Relaxed crystal structures

CaTaNbO6 (Pna21), relaxed in r2SCAN:
{"group": "Pna2_1", "cell": {"a": 11.12, "b": 5.358, "c": 7.497}, "sites": [["Ca", "4a", 0.0418, 0.541, 0.25], ["Ta", "4a", 0.1402, 0.032, 0.9925], ["Nb", "4a", 0.1433, 0.0346, 0.5063], ["O", "4a", 0.976, 0.2258, 0.0399], ["O", "4a", 0.9737, 0.2332, 0.4581], ["O", "4a", 0.2122, 0.3702, 0.0609], ["O", "4a", 0.2117, 0.3715, 0.4382], ["O", "4a", 0.1445, 0.9492, 0.2495], ["O", "4a", 0.8784, 0.8352, 0.2493]]}

NaCaTiTaO6 (P21), relaxed in r2SCAN:
{"group": "P2_1", "cell": {"a": 5.409, "b": 5.492, "c": 7.716, "beta": 90.01}, "sites": [["Ca", "2a", 0.7413, 0.036, -0.0009], ["Na", "2a", 0.7489, 0.976, 0.4989], ["Ti", "2a", 0.7562, 0.5043, 0.7496], ["Ta", "2a", 0.7541, 0.5009, 0.2579], ["O", "2a", 0.8256, 0.4679, -0.001], ["O", "2a", 0.6827, 0.5026, 0.5027], ["O", "2a", 0.461, 0.2725, 0.7967], ["O", "2a", 0.0442, 0.6894, 0.723], ["O", "2a", 0.4615, 0.2706, 0.2046], ["O", "2a", 0.0491, 0.6913, 0.2783]]}

Ca2Bi2TiTa2O12 (Pc), relaxed in r2SCAN:
{"group": "Pc", "cell": {"a": 16.57, "b": 5.405, "c": 5.469, "beta": 98.85}, "sites": [["Ti", "2a", 0.0003, 0.7496, 0.4956], ["Ta", "2a", 0.2425, 0.7502, 0.6172], ["Ta", "2a", 0.7587, 0.7478, 0.3738], ["Ca", "2a", 0.114, 0.7446, 0.0939], ["Ca", "2a", 0.8867, 0.7563, 0.9003], ["Bi", "2a", 0.4223, 0.7225, 0.1503], ["Bi", "2a", 0.5793, 0.7784, 0.7173], ["O", "2a", 0.0176, 0.46, 0.2983], ["O", "2a", 0.9817, 0.0405, 0.7017], ["O", "2a", 0.1158, 0.8256, 0.5341], ["O", "2a", 0.8834, 0.6734, 0.4656], ["O", "2a", 0.2103, 0.4629, 0.3798], ["O", "2a", 0.2478, 0.0513, 0.8117], ["O", "2a", 0.7516, 0.4454, 0.1865], ["O", "2a", 0.7897, 0.0391, 0.6167], ["O", "2a", 0.3538, 0.6713, 0.6838], ["O", "2a", 0.6466, 0.8286, 0.3326], ["O", "2a", 0.5016, 0.0129, 0.4563], ["O", "2a", 0.4985, 0.5133, 0.4551]]}

Ca2Bi2TiTa2O12 (P1), relaxed in r2SCAN:
{"group": "P1", "cell": {"a": 16.789, "b": 5.425, "c": 5.438, "alpha": 90, "beta": 99.29, "gamma": 89.97}, "sites": [["Ta", "1a", 0.0003, 0.7496, 0.4956], ["Ta", "1a", -0.0018, 0.2586, 0.9945], ["Ti", "1a", 0.2537, 0.748, 0.6139], ["Ta", "1a", 0.2519, 0.2592, 0.1129], ["Ta", "1a", 0.7524, 0.7539, 0.372], ["Ti", "1a", 0.7507, 0.2531, 0.868], ["Ca", "1a", 0.1389, 0.7656, 0.0552], ["Ca", "1a", 0.1393, 0.2425, 0.5541], ["Ca", "1a", 0.8688, 0.7567, 0.9035], ["Ca", "1a", 0.8688, 0.2514, 0.4001], ["Bi", "1a", 0.428, 0.7402, 0.1447], ["Bi", "1a", 0.4272, 0.2866, 0.6438], ["Bi", "1a", 0.582, 0.7883, 0.7148], ["Bi", "1a", 0.5825, 0.2357, 0.2113], ["O", "1a", 0.0159, 0.436, 0.3313], ["O", "1a", 0.0163, 0.5715, 0.8296], ["O", "1a", 0.9778, 0.0577, 0.693], ["O", "1a", 0.9777, 0.9496, 0.1919], ["O", "1a", 0.1122, 0.8232, 0.5442], ["O", "1a", 0.1142, 0.19, 0.0485], ["O", "1a", 0.8823, 0.6792, 0.4675], ["O", "1a", 0.8844, 0.3326, 0.9694], ["O", "1a", 0.2181, 0.5087, 0.3461], ["O", "1a", 0.2175, 0.5017, 0.8447], ["O", "1a", 0.2427, -0.0022, 0.8645], ["O", "1a", 0.2434, 1.0094, 0.3674], ["O", "1a", 0.7515, 0.4662, 0.1677], ["O", "1a", 0.7512, 0.5403, 0.6703], ["O", "1a", 0.7843, 0.0317, 0.627], ["O", "1a", 0.7851, 0.9778, 0.1263], ["O", "1a", 0.3582, 0.6921, 0.6748], ["O", "1a", 0.3615, 0.3175, 0.173], ["O", "1a", 0.6417, 0.8288, 0.3246], ["O", "1a", 0.6445, 0.1841, 0.8323], ["O", "1a", 0.5032, 0.022, 0.4518], ["O", "1a", 0.5031, 1.0001, 0.9521], ["O", "1a", 0.5019, 0.5232, 0.4511], ["O", "1a", 0.5025, 0.4999, 0.9511]]}

Ca5Bi3Ti3Ta5O28 (P1), relaxed in r2SCAN:
{"group": "P1", "cell": {"a": 7.384, "b": 7.342, "c": 10.397, "alpha": 89.61, "beta": 89.73, "gamma": 90.02}, "sites": [["Bi", "1a", 0.04, 0.012, 0.488], ["Bi", "1a", 0.234, 0.3133, 0.7463], ["Bi", "1a", 0.5404, 0.5374, -0.0165], ["Ca", "1a", -0.0031, 0.5265, 0.4789], ["Ca", "1a", 0.7362, 0.2676, 0.7183], ["Ca", "1a", 0.4975, 0.0259, -0.0224], ["Ca", "1a", 0.748, 0.7906, 0.2412], ["Ca", "1a", 0.2528, 0.7738, 0.226], ["Ti", "1a", 0.5025, 0.0312, 0.4836], ["Ti", "1a", 0.2592, 0.7849, 0.736], ["Ti", "1a", 0.006, 0.5363, -0.0146], ["Ta", "1a", -0.0005, 0.0283, -0.0208], ["Ta", "1a", 0.2527, 0.2781, 0.2289], ["Ta", "1a", 0.7527, 0.2773, 0.2364], ["Ta", "1a", 0.4948, 0.5342, 0.4822], ["Ta", "1a", 0.7555, 0.7781, 0.7277], ["O", "1a", 0.0091, 0.7818, 0.359], ["O", "1a", 0.0023, 0.2872, 0.613], ["O", "1a", 0.5065, 0.2816, 0.8587], ["O", "1a", 0.5102, 0.7817, 0.1079], ["O", "1a", 0.1968, 0.0835, 0.1061], ["O", "1a", 0.8106, 0.0867, 0.1075], ["O", "1a", 0.185, 0.4733, 0.1094], ["O", "1a", 0.8007, 0.4716, 0.102], ["O", "1a", -0.0002, 0.2808, 0.3014], ["O", "1a", 0.0098, 0.2817, 0.9129], ["O", "1a", 0.1812, 0.5851, 0.8507], ["O", "1a", 0.8, 0.5903, 0.8625], ["O", "1a", 0.195, 0.97, 0.8556], ["O", "1a", 0.8059, 0.9755, 0.8551], ["O", "1a", 0, 0.7831, 0.659], ["O", "1a", 0.003, 0.7784, 0.0497], ["O", "1a", 0.3068, 0.579, 0.6116], ["O", "1a", 0.6946, 0.5811, 0.6076], ["O", "1a", 0.3011, 0.9599, 0.5997], ["O", "1a", 0.6837, 0.9714, 0.6081], ["O", "1a", 0.4981, 0.7774, 0.8015], ["O", "1a", 0.501, 0.7788, 0.413], ["O", "1a", 0.298, 0.0845, 0.36], ["O", "1a", 0.6824, 0.084, 0.3525], ["O", "1a", 0.3061, 0.473, 0.3557], ["O", "1a", 0.6969, 0.4751, 0.3567], ["O", "1a", 0.5004, 0.2818, 0.1624], ["O", "1a", 0.5022, 0.2754, 0.5455]]}

Ca2PbTi2Ta2O12 (P1), relaxed in r2SCAN:
{"group": "P1", "cell": {"a": 5.488, "b": 5.538, "c": 7.778, "alpha": 90.11, "beta": 90.01, "gamma": 89.64}, "sites": [["Ca", "1a", 0.741, 0.036, 0], ["Ca", "1a", 0.2471, 0.5366, 0.0017], ["Pb", "1a", 0.7523, 1.0113, 0.4998], ["Ti", "1a", 0.7544, 0.5116, 0.7528], ["Ti", "1a", 0.244, 0.0139, 0.2441], ["Ta", "1a", 0.7481, 0.5108, 0.2578], ["Ta", "1a", 0.247, 0.0075, 0.7461], ["O", "1a", 0.8068, 0.4808, 0.0004], ["O", "1a", 0.1736, 0.9682, 0.0023], ["O", "1a", 0.6941, 0.4714, 0.5032], ["O", "1a", 0.2767, 0.0097, 0.499], ["O", "1a", 0.4595, 0.2651, 0.8022], ["O", "1a", 0.5169, 0.7706, 0.2085], ["O", "1a", 0.0143, 0.7107, 0.7344], ["O", "1a", 0.949, 0.2005, 0.2581], ["O", "1a", 0.4602, 0.2634, 0.2015], ["O", "1a", 0.5179, 0.7691, 0.7924], ["O", "1a", 0.0188, 0.7129, 0.27], ["O", "1a", 0.9463, 0.2014, 0.7436]]}

Ca4Pb3Ti3Ta5O24F3 (P1), relaxed in r2SCAN:
{"group": "P1", "cell": {"a": 7.34, "b": 7.348, "c": 10.427, "alpha": 89.9, "beta": 90.44, "gamma": 90.53}, "sites": [["Pb", "1a", 0.005, 0.015, 0.505], ["Pb", "1a", 0.1876, 0.1759, 0.793], ["Pb", "1a", 0.7411, 0.2648, 0.7445], ["Ca", "1a", 0.4835, 0.4574, 0.0199], ["Ca", "1a", 0.4926, -0.052, 0.0218], ["Ca", "1a", 0.7346, 0.6941, 0.2857], ["Ca", "1a", 0.2254, 0.6852, 0.2754], ["Ti", "1a", -0.0333, -0.0532, 0.0356], ["Ti", "1a", 0.2364, 0.1928, 0.2556], ["Ti", "1a", 0.7273, 0.7178, 0.7804], ["Ta", "1a", 0.4839, -0.0455, 0.5268], ["Ta", "1a", 0.2277, 0.7026, 0.7779], ["Ta", "1a", -0.0199, 0.4562, 0.0281], ["Ta", "1a", 0.7278, 0.2088, 0.2729], ["Ta", "1a", 0.4635, 0.4588, 0.5175], ["F", "1a", -0.0138, 0.7458, 0.3978], ["F", "1a", 0.4827, 0.2057, 0.892], ["F", "1a", 0.4843, 0.699, 0.1546], ["O", "1a", 0.1841, -0.0031, 0.1524], ["O", "1a", 0.779, -0.0042, 0.1541], ["O", "1a", 0.1851, 0.4016, 0.1486], ["O", "1a", 0.7797, 0.41, 0.1521], ["O", "1a", -0.0161, 0.1959, 0.3228], ["O", "1a", -0.0164, 0.1994, 0.9741], ["O", "1a", 0.1784, 0.5006, 0.9027], ["O", "1a", 0.78, 0.4969, 0.9027], ["O", "1a", 0.1846, 0.9098, 0.904], ["O", "1a", 0.7858, 0.8882, 0.9139], ["O", "1a", -0.0243, 0.7099, 0.7345], ["O", "1a", -0.0132, 0.6996, 0.1044], ["O", "1a", 0.2884, 0.5254, 0.6473], ["O", "1a", 0.6575, 0.523, 0.656], ["O", "1a", 0.2877, 0.8973, 0.6501], ["O", "1a", 0.6622, 0.8928, 0.6555], ["O", "1a", 0.4778, 0.7036, 0.8612], ["O", "1a", 0.4814, 0.709, 0.4439], ["O", "1a", 0.286, 0.0164, 0.4017], ["O", "1a", 0.6785, 0.0144, 0.4026], ["O", "1a", 0.2937, 0.3943, 0.3902], ["O", "1a", 0.6682, 0.3979, 0.3952], ["O", "1a", 0.4846, 0.1993, 0.1891], ["O", "1a", 0.4875, 0.2084, 0.5918]]}

NaCaTiTaO6 (P-1), relaxed in r2SCAN:
{"group": "P-1", "cell": {"a": 5.411, "b": 5.484, "c": 7.696, "alpha": 89.87, "beta": 89.94, "gamma": 90.46}, "sites": [["Ca", "2i", 0.9934, 0.0386, 0.2497], ["Na", "2i", 0.5072, 0.5293, 0.2501], ["Ti", "1c", 0, 0.5, 0], ["Ti", "1f", 0.5, 0, 0.5], ["Ta", "1g", 0, 0.5, 0.5], ["Ta", "1d", 0.5, 0, 0], ["O", "2i", 0.0743, 0.4904, 0.2484], ["O", "2i", 0.4256, 0.9757, 0.2515], ["O", "2i", 0.719, 0.2831, 0.0452], ["O", "2i", 0.7938, 0.7955, 0.4677], ["O", "2i", 0.7159, 0.2802, 0.4552], ["O", "2i", 0.7965, 0.7933, 0.032]]}

NaCaTiTaO6 (Pc), relaxed in r2SCAN:
{"group": "Pn", "cell": {"a": 5.402, "b": 5.497, "c": 7.695, "beta": 89.91}, "sites": [["Ca", "2a", 0.993, 0.7976, 0.25], ["Na", "2a", 0.0065, 0.726, 0.7505], ["Ti", "2a", -0.0044, 0.2542, 0.0023], ["Ta", "2a", -0.0017, 0.2584, 0.4995], ["O", "2a", 0.0768, 0.2318, 0.2491], ["O", "2a", 0.9271, 0.2673, 0.7521], ["O", "2a", 0.7243, 0.0351, 0.0371], ["O", "2a", 0.3015, 0.4528, 0.9591], ["O", "2a", 0.7208, 0.0362, 0.4648], ["O", "2a", 0.3037, 0.4588, 0.5421]]}

LiCaTiTaO6 (P-1), relaxed in r2SCAN:
{"group": "P-1", "cell": {"a": 5.303, "b": 5.413, "c": 7.658, "alpha": 89.77, "beta": 89.98, "gamma": 90.29}, "sites": [["Ca", "2i", 0.9916, 0.0427, 0.2499], ["Li", "2i", 0.4936, 0.4949, 0.249], ["Ti", "1c", 0, 0.5, 0], ["Ti", "1f", 0.5, 0, 0.5], ["Ta", "1g", 0, 0.5, 0.5], ["Ta", "1d", 0.5, 0, 0], ["O", "2i", 0.0978, 0.499, 0.2489], ["O", "2i", 0.4265, 0.9519, 0.2514], ["O", "2i", 0.7029, 0.2979, 0.0609], ["O", "2i", 0.8074, 0.8089, 0.4737], ["O", "2i", 0.7005, 0.2962, 0.4387], ["O", "2i", 0.8114, 0.8048, 0.0259]]}

LiCaTiTaO6 (P42/n), relaxed in r2SCAN:
{"group": "P4_2/n", "origin": 2, "cell": {"a": 7.562, "c": 7.589}, "sites": [["Ca", "4e", 0.25, 0.75, 0.7759], ["Li", "2a", 0.25, 0.25, 0.25], ["Li", "2b", 0.25, 0.25, 0.75], ["Ti", "4c", 0, 0, 0], ["Ta", "4d", 0, 0, 0.5], ["O", "8g", 0.9487, 0.5525, 0.2512], ["O", "8g", 0.7489, 0.9592, 0.5663], ["O", "8g", 0.7521, 0.0592, 0.9657]]}

LiCaTiTaO6 (R3), relaxed in r2SCAN:
{"group": "R3", "cell": {"a": 5.354, "c": 13.587}, "sites": [["Ti", "3a", 0, 0, 0.002], ["Ta", "3a", 0, 0, 0.5033], ["Li", "3a", 0, 0, 0.2869], ["Ca", "3a", 0, 0, 0.7647], ["O", "9b", 0.0929, 0.3401, 0.07], ["O", "9b", 0.6596, 0.9267, 0.5722]]}

LiCaTiTaO6 (P21), relaxed in r2SCAN:
{"group": "P2_1", "cell": {"a": 5.309, "b": 5.544, "c": 7.591, "beta": 90.07}, "sites": [["Ca", "2a", 0.7329, 0.042, 0.0002], ["Li", "2a", 0.7128, 1.1061, 0.502], ["Ti", "2a", 0.7586, 0.5134, 0.745], ["Ta", "2a", 0.7614, 0.507, 0.2598], ["O", "2a", 0.8361, 0.4592, -0.0002], ["O", "2a", 0.6485, 0.4813, 0.5025], ["O", "2a", 0.4549, 0.2665, 0.8013], ["O", "2a", 0.0583, 0.6747, 0.7093], ["O", "2a", 0.4558, 0.265, 0.2001], ["O", "2a", 0.0647, 0.6756, 0.2925]]}
